Relaxed crystal structures

ScB2C (P42/mbc), relaxed in r2SCAN:
{"group": "P4_2/mbc", "cell": {"a": 6.624, "c": 6.795}, "sites": [["Sc", "8g", 0.3074, 0.8074, 0.25], ["C", "8h", 0.4599, 0.3209, 0], ["B", "8h", 0.0962, 0.5921, 0], ["B", "8h", 0.1531, 0.0333, 0]]}

Sc5Ni8B6C7 (I4/mmm), relaxed in r2SCAN:
{"group": "I4/mmm", "cell": {"a": 3.356, "c": 46.408}, "sites": [["Sc", "2b", 0, 0, 0.5], ["Sc", "4e", 0, 0, 0.1163], ["Sc", "4e", 0, 0, 0.2745], ["Ni", "8g", 0, 0.5, 0.0572], ["Ni", "8g", 0, 0.5, 0.1722], ["B", "4e", 0, 0, 0.0318], ["B", "4e", 0, 0, 0.4175], ["B", "4e", 0, 0, 0.354], ["C", "2a", 0, 0, 0], ["C", "4e", 0, 0, 0.3858], ["C", "4e", 0, 0, 0.1975], ["C", "4e", 0, 0, 0.2271]]}
